Relaxed structures from a DFT study of these cases:
- a 2-atom Ni cluster on Si(111), with one CH3 on each top Si atom
- a single Ni adatom on Si(111), with one CH3 on each top Si atom
- a 3-atom Ni cluster on Si(111), with one CH3 on each top Si atom
- a 4-atom Ni cluster on Si(111), with one CH3 on each top Si atom
- a 5-atom Ni cluster on Si(111), with one CH3 on each top Si atom
- a 6-atom Ni cluster on Si(111), with one CH3 on each top Si atom

They can include metastable forms and reference structures, such as a clean host or a free molecule. Learned potentials proposed many of the starting structures, and made any amorphous part.

A slab (C9H36Ni4Si54), relaxed in r2SCAN+rVV10 with the first 27 atoms held:
103
Lattice="11.531 0 0 -5.7655 9.9861 0 0 0 29.4" pbc="T T F"
H 1.919 1.111 2
H 5.762 1.111 2
H 9.606 1.111 2
H -0.003 4.44 2
H 3.841 4.44 2
H 7.684 4.44 2
H -1.925 7.769 2
H 1.919 7.769 2
H 5.762 7.769 2
Si 1.919 1.111 3.496
Si 5.762 1.111 3.496
Si 9.606 1.111 3.496
Si -0.003 4.44 3.496
Si 3.841 4.44 3.496
Si 7.684 4.44 3.496
Si -1.925 7.769 3.496
Si 1.919 7.769 3.496
Si 5.762 7.769 3.496
Si 3.841 0.002 4.28
Si 7.684 0.002 4.28
Si 11.528 0.002 4.28
Si 1.919 3.33 4.28
Si 5.762 3.33 4.28
Si 9.606 3.33 4.28
Si -0.003 6.659 4.28
Si 3.841 6.659 4.28
Si 7.684 6.659 4.28
Si 0.001 0.001 6.637
Si 3.842 0.006 6.637
Si 7.672 0.005 6.633
Si 1.921 3.329 6.638
Si 5.751 3.325 6.639
Si 9.608 3.294 6.624
Si 3.839 6.646 6.634
Si 0.065 6.695 6.607
Si 7.66 6.678 6.622
Si -1.881 5.57 7.173
Si 0.008 2.22 7.438
Si 7.667 2.217 7.435
Si 5.755 5.541 7.433
Si -3.837 8.887 7.437
Si 3.835 8.875 7.384
Si 3.833 2.218 7.452
Si 1.926 5.533 7.463
Si -0.013 8.889 7.456
Si -1.994 5.521 9.45
Si 3.814 8.864 9.718
Si 7.61 2.14 9.793
Si 0.027 2.199 9.799
Si 3.818 2.207 9.818
Si 1.85 5.503 9.831
Si 5.655 5.528 9.79
Si -0.072 8.839 9.821
Si -3.846 8.911 9.798
Ni 9.587 3.329 10.054
Ni 7.664 6.637 10.081
Ni -0.193 6.551 10.397
Si 9.602 1.039 10.606
Si 1.899 1.097 10.631
Si 5.715 1.058 10.631
Si 3.785 4.425 10.635
Si 7.584 4.374 10.641
Si 1.923 7.771 10.584
Si 5.692 7.801 10.609
Si -0.035 4.344 10.902
Si -2.025 7.785 10.894
Ni -2.132 5.416 11.561
C 9.556 1.01 12.512
C 1.857 1.073 12.533
C 5.771 1.163 12.53
C 4.034 4.467 12.517
C 1.96 7.779 12.495
C 5.661 7.864 12.515
C 7.851 4.487 12.603
C 0.462 4.144 12.74
H 6.308 2.063 12.834
H 4.896 3.846 12.769
H 4.25 5.485 12.843
C -1.978 8.215 12.762
H 2.188 0.11 12.912
H 10.136 0.189 12.933
H 8.529 0.919 12.868
H 0.846 1.255 12.898
H 9.957 1.949 12.899
H 1.336 3.511 12.861
H 2.547 6.94 12.872
H 6.276 7.062 12.927
H 0.948 7.676 12.893
H 4.651 7.765 12.914
H 2.385 8.703 12.888
H 6.074 8.81 12.87
H -1.655 9.238 12.949
H 6.28 0.299 12.961
H 4.769 1.218 12.957
H 2.513 1.837 12.954
H 7.96 3.479 13.007
H 6.974 4.964 13.045
H 3.177 4.105 13.081
H -2.806 5.068 13.098
H 0.683 5.13 13.153
H -2.967 8.064 13.201
H -0.355 3.713 13.321
H -1.288 7.541 13.274

A slab (C9H36Ni4Si54), relaxed in r2SCAN+rVV10 with the first 27 atoms held:
103
Lattice="11.531 0 0 -5.7655 9.9861 0 0 0 29.4" pbc="T T F"
H 1.919 1.111 2
H 5.762 1.111 2
H 9.606 1.111 2
H -0.003 4.44 2
H 3.841 4.44 2
H 7.684 4.44 2
H -1.925 7.769 2
H 1.919 7.769 2
H 5.762 7.769 2
Si 1.919 1.111 3.496
Si 5.762 1.111 3.496
Si 9.606 1.111 3.496
Si -0.003 4.44 3.496
Si 3.841 4.44 3.496
Si 7.684 4.44 3.496
Si -1.925 7.769 3.496
Si 1.919 7.769 3.496
Si 5.762 7.769 3.496
Si 3.841 0.002 4.28
Si 7.684 0.002 4.28
Si 11.528 0.002 4.28
Si 1.919 3.33 4.28
Si 5.762 3.33 4.28
Si 9.606 3.33 4.28
Si -0.003 6.659 4.28
Si 3.841 6.659 4.28
Si 7.684 6.659 4.28
Si -0.001 0.003 6.638
Si 3.84 0.003 6.636
Si 7.672 0.005 6.633
Si 1.921 3.329 6.637
Si 5.751 3.324 6.638
Si 9.606 3.296 6.624
Si 3.841 6.647 6.633
Si 0.066 6.694 6.608
Si 7.659 6.68 6.622
Si -1.883 5.573 7.176
Si 0.006 2.223 7.438
Si 3.832 2.214 7.446
Si 7.667 2.216 7.436
Si 5.756 5.54 7.431
Si -3.84 8.887 7.443
Si 3.835 8.874 7.386
Si 1.931 5.534 7.462
Si -0.014 8.889 7.456
Si -1.991 5.508 9.452
Si 3.816 8.861 9.72
Si 7.613 2.139 9.795
Si 0.031 2.199 9.8
Si 3.821 2.2 9.808
Si 1.862 5.506 9.831
Si 5.659 5.527 9.787
Si -0.069 8.839 9.821
Si -3.846 8.905 9.808
Ni 9.59 3.32 10.073
Ni 7.67 6.631 10.09
Ni -0.191 6.548 10.377
Si 9.602 1.034 10.609
Si 1.9 1.097 10.628
Si 5.716 1.06 10.629
Si 3.794 4.412 10.629
Si 7.586 4.373 10.65
Si 1.924 7.772 10.587
Si 5.692 7.792 10.612
Si -0.022 4.344 10.89
Si -2.019 7.779 10.895
Ni -2.128 5.407 11.566
C 9.535 0.991 12.515
C 1.815 1.126 12.521
C 5.749 1.178 12.528
C 4.085 4.386 12.507
C 1.925 7.775 12.498
C 5.639 7.819 12.518
C 7.875 4.48 12.615
H 5.115 4.063 12.668
C 0.457 4.216 12.743
H 6.281 2.082 12.831
C -1.999 8.22 12.762
H 10.109 0.166 12.937
H 0.791 0.942 12.851
H 8.502 0.894 12.852
H 4.74 1.242 12.939
H 9.924 1.928 12.919
H 2.11 2.101 12.904
H 1.538 4.167 12.866
H 3.973 5.378 12.948
H 2.482 6.921 12.888
H 6.221 6.988 12.92
H 0.901 7.691 12.871
H 4.62 7.74 12.899
H 2.36 8.688 12.906
H 6.078 8.741 12.902
H -1.595 9.215 12.946
H 6.251 0.319 12.975
H 2.459 0.372 12.965
H 7.956 3.466 13.01
H 3.443 3.69 13.043
H -2.754 5.019 13.108
H 7.022 4.983 13.075
H 0.006 3.341 13.213
H -3.013 8.161 13.162
H 0.105 5.105 13.272
H -1.385 7.501 13.309

A slab (C9H36Ni4Si54), relaxed in r2SCAN+rVV10 with the first 27 atoms held:
103
Lattice="11.531 0 0 -5.7655 9.9861 0 0 0 29.4" pbc="T T F"
H 1.919 1.111 2
H 5.762 1.111 2
H 9.606 1.111 2
H -0.003 4.44 2
H 3.841 4.44 2
H 7.684 4.44 2
H -1.925 7.769 2
H 1.919 7.769 2
H 5.762 7.769 2
Si 1.919 1.111 3.496
Si 5.762 1.111 3.496
Si 9.606 1.111 3.496
Si -0.003 4.44 3.496
Si 3.841 4.44 3.496
Si 7.684 4.44 3.496
Si -1.925 7.769 3.496
Si 1.919 7.769 3.496
Si 5.762 7.769 3.496
Si 3.841 0.002 4.28
Si 7.684 0.002 4.28
Si 11.528 0.002 4.28
Si 1.919 3.33 4.28
Si 5.762 3.33 4.28
Si 9.606 3.33 4.28
Si -0.003 6.659 4.28
Si 3.841 6.659 4.28
Si 7.684 6.659 4.28
Si 3.824 0.05 6.635
Si 5.699 3.294 6.645
Si 9.561 3.33 6.633
Si 1.764 3.423 6.594
Si 3.862 6.641 6.631
Si 7.681 6.644 6.626
Si -0.025 6.687 6.634
Si -5.752 9.983 6.627
Si 1.969 9.951 6.622
Si 3.639 2.317 7.311
Si -0.06 2.208 7.428
Si 7.681 2.16 7.437
Si 5.774 5.514 7.425
Si -1.932 5.55 7.423
Si 1.91 5.609 7.44
Si -3.832 8.866 7.404
Si 0.04 8.899 7.434
Si 3.888 8.851 7.433
Ni 5.473 1.243 8.02
Si 3.777 2.264 9.657
Ni 5.837 3.178 9.673
Si -3.809 8.85 9.749
Ni 3.966 0.018 9.789
Si 7.851 2.124 9.783
Si 0.079 2.207 9.777
Si 1.982 5.526 9.796
Si -1.884 5.555 9.771
Si 5.823 5.616 9.759
Si 0.154 8.822 9.789
Si 3.929 8.855 9.788
Si 1.968 1.072 10.603
Si 5.878 1.073 10.64
Si 9.739 1.06 10.612
Si 0.045 4.431 10.56
Si 3.906 4.43 10.576
Si 7.787 4.374 10.568
Si 2.037 7.729 10.617
Si -1.835 7.755 10.591
Si 5.846 7.777 10.597
Ni 5.866 4.521 11.75
C 1.873 1.017 12.503
C 9.662 1.054 12.516
C 5.732 1.171 12.543
C 0.098 4.413 12.464
C 3.82 4.448 12.528
C 7.89 4.397 12.531
C -1.865 7.73 12.497
C 5.853 7.734 12.495
C 1.962 7.856 12.512
H 0.837 0.919 12.831
H 4.702 1.383 12.837
H 0.832 3.686 12.813
H 3.197 5.286 12.837
H 8.486 5.256 12.839
H 2.117 8.893 12.812
H 2.44 0.167 12.887
H 10.17 0.181 12.928
H 8.623 1.022 12.851
H 10.129 1.947 12.934
H 6.367 1.966 12.942
H 3.371 3.522 12.88
H 8.373 3.478 12.862
H -0.87 4.151 12.894
H 0.388 5.39 12.855
H -1.294 6.886 12.888
H 6.578 7 12.853
H 4.871 7.441 12.872
H 0.986 7.541 12.884
H -2.885 7.651 12.878
H -1.431 8.649 12.894
H 6.112 8.705 12.92
H 6.027 0.227 13.006
H 2.274 1.92 12.961
H 2.726 7.255 13.006
H 6.965 4.46 13.183
H 4.751 4.558 13.164

A slab (C9H36Ni4Si54), relaxed in PBEsol with the first 27 atoms held:
103
Lattice="11.531 0 0 -5.7655 9.9861 0 0 0 29.4" pbc="T T F"
H 1.919 1.111 2
H 5.762 1.111 2
H 9.606 1.111 2
H -0.003 4.44 2
H 3.841 4.44 2
H 7.684 4.44 2
H -1.925 7.769 2
H 1.919 7.769 2
H 5.762 7.769 2
Si 1.919 1.111 3.496
Si 5.762 1.111 3.496
Si 9.606 1.111 3.496
Si -0.003 4.44 3.496
Si 3.841 4.44 3.496
Si 7.684 4.44 3.496
Si -1.925 7.769 3.496
Si 1.919 7.769 3.496
Si 5.762 7.769 3.496
Si 3.841 0.002 4.28
Si 7.684 0.002 4.28
Si 11.528 0.002 4.28
Si 1.919 3.33 4.28
Si 5.762 3.33 4.28
Si 9.606 3.33 4.28
Si -0.003 6.659 4.28
Si 3.841 6.659 4.28
Si 7.684 6.659 4.28
Si 3.844 0.006 6.634
Si 7.672 0.006 6.628
Si 11.529 0.001 6.634
Si 1.921 3.329 6.635
Si 5.75 3.324 6.636
Si 9.609 3.292 6.625
Si 3.839 6.646 6.629
Si 0.08 6.703 6.604
Si 7.656 6.682 6.622
Si -1.875 5.578 7.138
Si 0.009 2.22 7.433
Si 3.832 2.217 7.448
Si 7.667 2.216 7.428
Si 5.755 5.54 7.426
Si -3.838 8.889 7.431
Si 3.834 8.873 7.375
Si 1.931 5.531 7.463
Si -0.012 8.892 7.455
Si -1.992 5.514 9.414
Si 3.806 8.857 9.706
Si 7.608 2.119 9.78
Si 0.032 2.199 9.789
Si 3.818 2.202 9.811
Si 1.835 5.497 9.827
Si 5.638 5.532 9.777
Si -0.082 8.819 9.816
Si -3.842 8.907 9.787
Ni 9.578 3.316 10.021
Ni 7.658 6.63 10.05
Ni -0.195 6.54 10.401
Si 5.709 1.044 10.624
Si 9.609 1.034 10.598
Si 1.901 1.093 10.625
Si 3.772 4.419 10.63
Si 7.566 4.362 10.62
Si 1.918 7.764 10.585
Si 5.694 7.803 10.597
Si -0.053 4.334 10.919
Si -2.034 7.766 10.906
Ni -2.146 5.398 11.534
C 9.559 0.998 12.503
C 1.848 1.062 12.526
C 5.78 1.165 12.521
C 4.028 4.462 12.51
C 1.966 7.784 12.496
C 5.652 7.859 12.502
C 7.859 4.496 12.572
C 0.468 4.107 12.744
H 6.293 2.096 12.812
H 4.923 3.868 12.757
H 4.206 5.496 12.844
C -1.988 8.237 12.761
H 2.181 0.087 12.904
H 10.146 0.167 12.922
H 8.521 0.902 12.857
H 0.826 1.247 12.887
H 9.96 1.945 12.897
H 1.368 3.489 12.851
H 2.556 6.935 12.875
H 6.282 7.056 12.917
H 0.946 7.686 12.9
H 4.63 7.741 12.895
H 2.403 8.718 12.882
H 6.052 8.818 12.866
H -1.667 9.275 12.93
H 6.33 0.314 12.954
H 4.773 1.188 12.963
H 2.509 1.831 12.956
H 7.954 3.48 12.99
H 6.985 4.996 13.02
H 3.177 4.059 13.078
H -2.773 5.073 13.071
H 0.659 5.102 13.178
H -2.984 8.082 13.207
H -0.346 3.639 13.319
H -1.286 7.565 13.28

A slab (C9H36Ni4Si54), relaxed in rev-vdW-DF2 with the first 27 atoms held:
103
Lattice="11.531 0 0 -5.7655 9.9861 0 0 0 29.4" pbc="T T F"
H 1.919 1.111 2
H 5.762 1.111 2
H 9.606 1.111 2
H -0.003 4.44 2
H 3.841 4.44 2
H 7.684 4.44 2
H -1.925 7.769 2
H 1.919 7.769 2
H 5.762 7.769 2
Si 1.919 1.111 3.496
Si 5.762 1.111 3.496
Si 9.606 1.111 3.496
Si -0.003 4.44 3.496
Si 3.841 4.44 3.496
Si 7.684 4.44 3.496
Si -1.925 7.769 3.496
Si 1.919 7.769 3.496
Si 5.762 7.769 3.496
Si 3.841 0.002 4.28
Si 7.684 0.002 4.28
Si 11.528 0.002 4.28
Si 1.919 3.33 4.28
Si 5.762 3.33 4.28
Si 9.606 3.33 4.28
Si -0.003 6.659 4.28
Si 3.841 6.659 4.28
Si 7.684 6.659 4.28
Si -0.001 0.002 6.645
Si 3.842 0.006 6.645
Si 7.671 0.005 6.64
Si 1.921 3.329 6.646
Si 5.749 3.324 6.647
Si 9.607 3.293 6.634
Si 3.837 6.646 6.641
Si 0.069 6.697 6.616
Si 7.656 6.68 6.632
Si -1.881 5.573 7.182
Si 5.752 5.54 7.447
Si 3.833 8.874 7.4
Si 0.008 2.221 7.455
Si 3.831 2.217 7.47
Si 7.665 2.215 7.45
Si 1.927 5.531 7.482
Si -3.838 8.889 7.454
Si -0.014 8.89 7.474
Si -2.002 5.514 9.467
Si 3.808 8.862 9.742
Si 7.605 2.122 9.814
Si 0.032 2.196 9.823
Si 3.816 2.204 9.845
Si 5.636 5.531 9.808
Si -0.073 8.834 9.845
Si -3.85 8.917 9.822
Si 1.848 5.502 9.858
Ni 9.581 3.324 10.087
Ni 7.659 6.634 10.111
Ni -0.202 6.543 10.441
Si 9.604 1.031 10.643
Si 1.924 7.77 10.624
Si 5.685 7.805 10.642
Si 1.899 1.098 10.666
Si 5.709 1.052 10.663
Si 3.778 4.42 10.67
Si 7.554 4.358 10.673
Si -2.03 7.8 10.939
Si -0.024 4.33 10.956
Ni -2.148 5.405 11.607
C 1.956 7.778 12.546
C 9.556 1.007 12.559
C 1.84 1.071 12.577
C 5.771 1.163 12.572
C 4.032 4.461 12.561
C 7.82 4.478 12.644
C 5.655 7.855 12.557
H 4.909 3.848 12.815
C 0.455 4.138 12.809
C -1.988 8.224 12.818
H 8.521 0.919 12.916
H 0.823 1.273 12.939
H 9.962 1.952 12.948
H 6.293 2.082 12.874
H 1.346 3.519 12.948
H 4.233 5.489 12.896
H 2.536 6.925 12.926
H 0.935 7.686 12.943
H 2.395 8.703 12.943
H 6.065 8.806 12.923
H 2.15 0.095 12.963
H 10.138 0.179 12.984
H 6.304 0.305 13.005
H 4.762 1.198 13.006
H 2.512 1.826 13.009
H 6.278 7.047 12.967
H 4.639 7.746 12.96
H -1.682 9.259 13.012
H 7.933 3.463 13.053
H 3.176 4.081 13.131
H 6.929 4.951 13.083
H -2.841 5.071 13.149
H 0.645 5.136 13.229
H -1.276 7.554 13.322
H -2.978 8.047 13.263
H -0.372 3.686 13.375

A slab (C9H36Ni4Si54), relaxed in PBEsol with the first 27 atoms held:
103
Lattice="11.531 0 0 -5.7655 9.9861 0 0 0 29.4" pbc="T T F"
H 1.919 1.111 2
H 5.762 1.111 2
H 9.606 1.111 2
H -0.003 4.44 2
H 3.841 4.44 2
H 7.684 4.44 2
H -1.925 7.769 2
H 1.919 7.769 2
H 5.762 7.769 2
Si 1.919 1.111 3.496
Si 5.762 1.111 3.496
Si 9.606 1.111 3.496
Si -0.003 4.44 3.496
Si 3.841 4.44 3.496
Si 7.684 4.44 3.496
Si -1.925 7.769 3.496
Si 1.919 7.769 3.496
Si 5.762 7.769 3.496
Si 3.841 0.002 4.28
Si 7.684 0.002 4.28
Si 11.528 0.002 4.28
Si 1.919 3.33 4.28
Si 5.762 3.33 4.28
Si 9.606 3.33 4.28
Si -0.003 6.659 4.28
Si 3.841 6.659 4.28
Si 7.684 6.659 4.28
Si 3.815 0.052 6.633
Si 5.678 3.292 6.645
Si 9.547 3.327 6.629
Si 1.726 3.439 6.585
Si 3.863 6.64 6.628
Si 7.68 6.636 6.622
Si -0.031 6.691 6.627
Si -5.754 9.977 6.624
Si 1.963 9.952 6.625
Si 3.604 2.324 7.283
Si -0.077 2.2 7.425
Si -1.931 5.546 7.416
Si 5.773 5.508 7.421
Si 1.905 5.619 7.435
Si 3.886 8.848 7.431
Si -3.833 8.858 7.396
Si 0.04 8.892 7.446
Si 7.676 2.158 7.453
Ni 5.485 1.231 7.94
Si 3.808 2.251 9.609
Ni 5.9 3.155 9.553
Si -3.789 8.837 9.736
Ni -1.762 9.974 9.691
Si 7.913 2.091 9.785
Si 0.116 2.195 9.768
Si 1.996 5.502 9.785
Si -1.867 5.553 9.76
Si 5.846 5.593 9.75
Si 0.199 8.787 9.79
Si 3.963 8.826 9.785
Si 7.818 4.341 10.545
Si 3.934 4.403 10.538
Si 9.798 1.027 10.62
Si 2.015 1.055 10.576
Si 5.915 1.054 10.583
Si 0.054 4.417 10.551
Si 2.081 7.693 10.627
Si 5.88 7.749 10.599
Si -1.808 7.753 10.578
Ni 5.895 4.421 11.723
C 1.916 1.005 12.475
C 9.706 1.033 12.522
C 5.741 1.149 12.482
C 0.092 4.402 12.455
C 3.876 4.386 12.485
C 7.886 4.38 12.506
C -1.845 7.733 12.482
C 5.882 7.716 12.496
C 2.016 7.792 12.524
H 0.872 0.859 12.791
H 8.656 0.951 12.85
H 4.688 1.289 12.777
H 3.378 3.465 12.818
H 0.852 3.692 12.815
H 3.292 5.255 12.819
H 8.469 5.263 12.807
H 2.184 8.831 12.848
H 2.522 0.175 12.87
H 6.104 0.216 12.946
H 2.271 1.939 12.938
H 6.324 1.995 12.884
H 10.126 1.963 12.936
H 8.388 3.467 12.858
H -0.883 4.108 12.875
H 0.348 5.398 12.85
H -1.238 6.902 12.876
H 6.611 6.975 12.859
H 4.889 7.424 12.873
H 1.032 7.47 12.899
H -2.872 7.619 12.865
H -1.437 8.676 12.881
H 6.142 8.7 12.917
H 10.261 0.184 12.951
H 2.789 7.165 12.999
H 4.822 4.434 13.134
H 6.946 4.443 13.163

A slab (C9H36Ni4Si54), relaxed in rev-vdW-DF2 with the first 27 atoms held:
103
Lattice="11.531 0 0 -5.7655 9.9861 0 0 0 29.4" pbc="T T F"
H 1.919 1.111 2
H 5.762 1.111 2
H 9.606 1.111 2
H -0.003 4.44 2
H 3.841 4.44 2
H 7.684 4.44 2
H -1.925 7.769 2
H 1.919 7.769 2
H 5.762 7.769 2
Si 1.919 1.111 3.496
Si 5.762 1.111 3.496
Si 9.606 1.111 3.496
Si -0.003 4.44 3.496
Si 3.841 4.44 3.496
Si 7.684 4.44 3.496
Si -1.925 7.769 3.496
Si 1.919 7.769 3.496
Si 5.762 7.769 3.496
Si 3.841 0.002 4.28
Si 7.684 0.002 4.28
Si 11.528 0.002 4.28
Si 1.919 3.33 4.28
Si 5.762 3.33 4.28
Si 9.606 3.33 4.28
Si -0.003 6.659 4.28
Si 3.841 6.659 4.28
Si 7.684 6.659 4.28
Si 3.816 0.054 6.644
Si 9.553 3.332 6.642
Si 1.739 3.437 6.597
Si 3.861 6.643 6.64
Si 7.677 6.645 6.636
Si -0.031 6.691 6.64
Si -5.752 9.983 6.636
Si 1.972 9.951 6.631
Si 5.687 3.298 6.654
Si 3.61 2.331 7.325
Si -0.07 2.208 7.448
Si 5.771 5.514 7.445
Si -1.935 5.552 7.441
Si -3.834 8.867 7.423
Si 7.68 2.16 7.464
Si 1.904 5.62 7.458
Si 0.042 8.897 7.455
Si 3.89 8.851 7.452
Ni 5.471 1.243 8.004
Si 3.749 2.296 9.673
Ni 5.848 3.165 9.661
Ni 3.982 0.045 9.815
Si 7.881 2.118 9.816
Si 0.085 2.211 9.805
Si 1.97 5.536 9.822
Si -1.883 5.562 9.797
Si 5.823 5.615 9.787
Si 0.165 8.816 9.817
Si 3.939 8.85 9.816
Si -3.807 8.854 9.775
Si 1.967 1.073 10.645
Si 0.04 4.434 10.595
Si 3.894 4.449 10.611
Si 7.802 4.365 10.605
Si -1.83 7.762 10.625
Si 5.855 7.771 10.636
Si 5.907 1.073 10.677
Si 9.76 1.051 10.656
Si 2.046 7.732 10.659
Ni 5.871 4.483 11.787
C 0.091 4.412 12.509
C -1.865 7.741 12.54
C 5.856 7.736 12.544
C 1.877 1.02 12.554
C 9.67 1.046 12.57
C 5.734 1.183 12.586
C 7.904 4.394 12.581
C 3.806 4.459 12.572
C 1.972 7.863 12.564
H 2.458 0.171 12.941
H 0.836 0.913 12.889
H 8.621 1 12.899
H 4.704 1.449 12.864
H 3.306 3.546 12.915
H 8.4 3.474 12.915
H 0.85 3.7 12.861
H -0.878 4.12 12.938
H -3.033 5.266 12.884
H 3.219 5.331 12.888
H 0.353 5.403 12.907
H -1.265 6.91 12.937
H 6.595 7.009 12.91
H 4.869 7.43 12.921
H 1.009 7.493 12.945
H -2.89 7.632 12.921
H -1.456 8.68 12.938
H 2.072 8.915 12.86
H 10.192 0.176 12.992
H 2.276 1.936 13.012
H 6.406 1.951 12.999
H 10.123 1.955 12.992
H 6.101 8.72 12.967
H 5.974 0.217 13.057
H 2.779 7.304 13.057
H 4.745 4.516 13.217
H 6.975 4.455 13.241

A slab (C9H36Ni5Si54), relaxed in r2SCAN+rVV10 with the first 27 atoms held:
104
Lattice="11.531 0 0 -5.7655 9.9861 0 0 0 29.4" pbc="T T F"
H 1.919 1.111 2
H 5.762 1.111 2
H 9.606 1.111 2
H -0.003 4.44 2
H 3.841 4.44 2
H 7.684 4.44 2
H -1.925 7.769 2
H 1.919 7.769 2
H 5.762 7.769 2
Si 1.919 1.111 3.496
Si 5.762 1.111 3.496
Si 9.606 1.111 3.496
Si -0.003 4.44 3.496
Si 3.841 4.44 3.496
Si 7.684 4.44 3.496
Si -1.925 7.769 3.496
Si 1.919 7.769 3.496
Si 5.762 7.769 3.496
Si 3.841 0.002 4.28
Si 7.684 0.002 4.28
Si 11.528 0.002 4.28
Si 1.919 3.33 4.28
Si 5.762 3.33 4.28
Si 9.606 3.33 4.28
Si -0.003 6.659 4.28
Si 3.841 6.659 4.28
Si 7.684 6.659 4.28
Si 0 0.004 6.642
Si 7.689 0.026 6.632
Si -1.929 3.34 6.627
Si 1.905 3.329 6.637
Si 5.711 3.301 6.639
Si -3.836 6.651 6.627
Si 3.867 6.651 6.632
Si 0.185 6.763 6.586
Si -1.934 9.976 6.636
Si -1.75 5.648 7.074
Si -0.019 2.232 7.438
Si -3.845 8.861 7.44
Si 3.839 8.877 7.401
Si 3.795 2.193 7.463
Si 7.621 2.22 7.479
Si 1.972 5.526 7.481
Si 5.739 5.498 7.475
Si 0.001 8.928 7.471
Ni 7.951 4.584 7.976
Si -1.962 5.526 9.35
Si 3.787 8.846 9.738
Si 7.502 2.07 9.829
Si -0.037 2.206 9.791
Si 3.747 2.157 9.829
Si 1.802 5.491 9.848
Si 5.547 5.471 9.826
Si -3.876 8.848 9.795
Si -0.111 8.792 9.834
Ni 9.44 3.314 9.855
Ni 7.597 6.51 9.876
Ni -0.235 6.52 10.351
Si 1.814 1.05 10.61
Si 9.537 1.043 10.591
Si 5.668 7.739 10.593
Si 1.89 7.753 10.596
Si 5.615 0.991 10.675
Si 7.462 4.303 10.656
Si 3.688 4.361 10.676
Si -0.14 4.309 10.883
Si -2.11 7.691 10.873
Ni -2.228 5.338 11.449
C 9.486 1.016 12.496
C 1.74 1.073 12.504
C 1.893 7.771 12.507
C 5.636 7.778 12.497
C 5.652 1.121 12.571
C 3.989 4.341 12.552
C 7.832 4.455 12.615
H 5.026 4.04 12.708
C 0.346 4.176 12.735
C -2.087 8.114 12.745
H 0.717 0.907 12.844
H 8.457 0.896 12.84
H 10.079 0.205 12.919
H 2.374 0.304 12.941
H 2.058 2.04 12.89
H 6.162 2.042 12.862
H 9.854 1.963 12.893
H 1.428 4.118 12.851
H 2.437 6.913 12.905
H 6.256 6.977 12.9
H 0.869 7.707 12.881
H 4.621 7.651 12.878
H 2.345 8.681 12.906
H 6.026 8.723 12.88
H -1.672 9.103 12.937
H 6.181 0.279 13.02
H 4.645 1.16 12.989
H 7.916 3.445 13.019
H 3.859 5.331 12.991
H 3.362 3.635 13.095
H -2.783 4.995 13.057
H 6.992 4.97 13.083
H -3.099 8.065 13.15
H -0.104 3.304 13.21
H 0.005 5.068 13.265
H -1.477 7.386 13.284

A slab (C9H36Ni5Si54), relaxed in r2SCAN+rVV10 with the first 27 atoms held:
104
Lattice="11.531 0 0 -5.7655 9.9861 0 0 0 29.4" pbc="T T F"
H 1.919 1.111 2
H 5.762 1.111 2
H 9.606 1.111 2
H -0.003 4.44 2
H 3.841 4.44 2
H 7.684 4.44 2
H -1.925 7.769 2
H 1.919 7.769 2
H 5.762 7.769 2
Si 1.919 1.111 3.496
Si 5.762 1.111 3.496
Si 9.606 1.111 3.496
Si -0.003 4.44 3.496
Si 3.841 4.44 3.496
Si 7.684 4.44 3.496
Si -1.925 7.769 3.496
Si 1.919 7.769 3.496
Si 5.762 7.769 3.496
Si 3.841 0.002 4.28
Si 7.684 0.002 4.28
Si 11.528 0.002 4.28
Si 1.919 3.33 4.28
Si 5.762 3.33 4.28
Si 9.606 3.33 4.28
Si -0.003 6.659 4.28
Si 3.841 6.659 4.28
Si 7.684 6.659 4.28
Si 3.853 0.006 6.629
Si 7.67 0.006 6.633
Si 11.525 0.006 6.619
Si 1.93 3.324 6.635
Si 5.766 3.32 6.629
Si 9.601 3.316 6.637
Si 0.01 6.667 6.637
Si 3.839 6.659 6.62
Si 7.676 6.669 6.632
Si 0.005 2.215 7.411
Si 3.85 2.217 7.433
Si 7.677 2.216 7.445
Si 1.932 5.544 7.415
Si 5.752 5.538 7.399
Si -1.924 5.55 7.364
Si -3.843 8.902 7.4
Si -0.008 8.88 7.449
Si 3.834 8.882 7.382
Si -1.889 5.519 9.708
Si 5.705 5.513 9.747
Si -3.844 8.935 9.748
Si 3.843 8.874 9.717
Si 0.025 2.133 9.759
Si 3.852 2.217 9.791
Si 7.657 2.206 9.81
Si 1.997 5.574 9.766
Ni -3.834 6.644 9.846
Si -0.024 8.901 9.817
Ni -1.921 3.335 10.264
Ni -0.024 6.659 10.297
Si 9.597 1.038 10.63
Si 1.935 1.114 10.6
Si 5.762 1.102 10.633
Si 3.844 4.43 10.606
Si 1.965 7.823 10.629
Si 5.735 7.777 10.553
Si 0.251 4.291 10.684
Si 7.637 4.454 10.716
Si -1.988 7.768 10.74
Ni -1.311 5.191 11.872
Ni -3.298 6.262 12.209
C 5.78 1.026 12.531
C 9.616 0.991 12.54
C 1.931 1.261 12.49
C 3.894 4.4 12.505
C 2.064 7.768 12.536
C 5.748 7.815 12.462
H 2.05 2.312 12.745
C 0.292 4.321 12.675
C 7.388 4.385 12.654
C -2.229 8.029 12.656
H 6.182 8.746 12.833
H -2.872 8.887 12.835
H 10.197 0.156 12.933
H 6.48 0.256 12.861
H 4.796 0.765 12.921
H 0.999 0.905 12.932
H 8.598 0.911 12.927
H 10.039 1.922 12.924
H 4.474 3.545 12.853
H 2.894 4.296 12.92
H 6.33 4.329 12.893
H 4.335 5.313 12.909
H 2.68 6.926 12.857
H 6.358 6.995 12.879
H 4.748 7.711 12.886
H 2.762 0.733 12.953
H 6.084 1.974 12.977
H 7.9 3.483 12.991
H 1.143 4.91 13.015
H 1.065 7.617 12.954
H 2.485 8.68 12.962
H 0.355 3.304 13.058
H -1.241 8.212 13.081
H -0.588 4.764 13.311
H 7.81 5.159 13.408
H -2.607 7.218 13.395
